Relaxed structures: ZrSe3 on GaSe

In the stack, the two sheets are strained by up to about 3% to share a cell.

The stack (Ga20Se56Zr12), relaxed in r2SCAN+rVV10:
88
Lattice="6.5618 0 0 -0.2141 18.6717 0 0 0 28.5185" pbc="T T F"
Se 4.379 0.002 7.006
Se 1.074 1.873 7.005
Se 4.336 3.736 7.002
Se 1.033 5.608 7.001
Se 4.292 7.47 7.002
Se 0.99 9.34 7.003
Se 4.247 11.21 7.006
Se 0.947 13.073 7.005
Se 4.208 14.944 7.004
Se 0.905 16.805 7.006
Ga 3.251 1.862 8.16
Ga 6.512 3.739 8.161
Ga 3.21 5.592 8.158
Ga 6.467 7.468 8.159
Ga 3.17 9.329 8.16
Ga 6.424 11.196 8.161
Ga 3.124 13.075 8.164
Ga 6.384 14.928 8.164
Ga 3.08 16.804 8.164
Ga 6.345 18.668 8.163
Ga 3.254 1.864 10.593
Ga 6.512 3.735 10.591
Ga 3.211 5.592 10.584
Ga 6.469 7.468 10.588
Ga 3.165 9.329 10.592
Ga 6.425 11.196 10.594
Ga 3.123 13.072 10.601
Ga 6.384 14.931 10.601
Ga 3.082 16.802 10.601
Ga 6.345 18.668 10.599
Se 4.335 3.744 11.75
Se 1.037 5.607 11.739
Se 4.29 7.468 11.74
Se 4.383 0.01 11.762
Se 1.081 1.878 11.753
Se 0.987 9.336 11.755
Se 4.244 11.2 11.752
Se 0.942 13.069 11.762
Se 4.207 14.94 11.769
Se 0.906 16.809 11.765
Se 0.213 1.392 15.315
Se 4.851 2.741 15.288
Se 2.365 4.514 15.287
Se 0.437 5.86 15.302
Se 4.53 7.626 15.335
Se 2.601 8.968 15.265
Se 0.107 10.741 15.293
Se 4.748 12.093 15.295
Se 2.265 13.851 15.3
Se 0.332 15.187 15.274
Se 4.415 16.963 15.296
Se 2.487 18.306 15.271
Zr 4.73 0.521 16.92
Zr 0.323 3.632 16.919
Zr 2.474 6.748 16.92
Zr 4.625 9.863 16.92
Zr 0.219 12.971 16.918
Zr 2.366 16.083 16.914
Se 2.526 2.08 17.896
Se 4.678 5.19 17.898
Se 0.269 8.305 17.898
Se 2.42 11.416 17.896
Se 4.571 14.527 17.898
Se 0.161 17.639 17.898
Se 5.803 2.082 18.902
Se 1.395 5.192 18.901
Se 3.543 8.307 18.902
Se 5.698 11.416 18.902
Se 1.287 14.531 18.899
Se 3.437 17.64 18.9
Zr 1.447 0.526 19.88
Zr 3.598 3.637 19.882
Zr 5.75 6.75 19.88
Zr 1.341 9.863 19.881
Zr 3.491 12.973 19.881
Zr 5.643 16.086 19.879
Se 3.477 1.416 21.52
Se 1.55 2.759 21.496
Se 5.629 4.528 21.518
Se 3.703 5.871 21.496
Se 1.218 7.638 21.518
Se 5.856 8.985 21.495
Se 3.37 10.752 21.52
Se 1.443 12.096 21.496
Se 5.522 13.864 21.518
Se 3.596 15.207 21.496
Se 1.111 16.975 21.518
Se 5.749 18.321 21.495
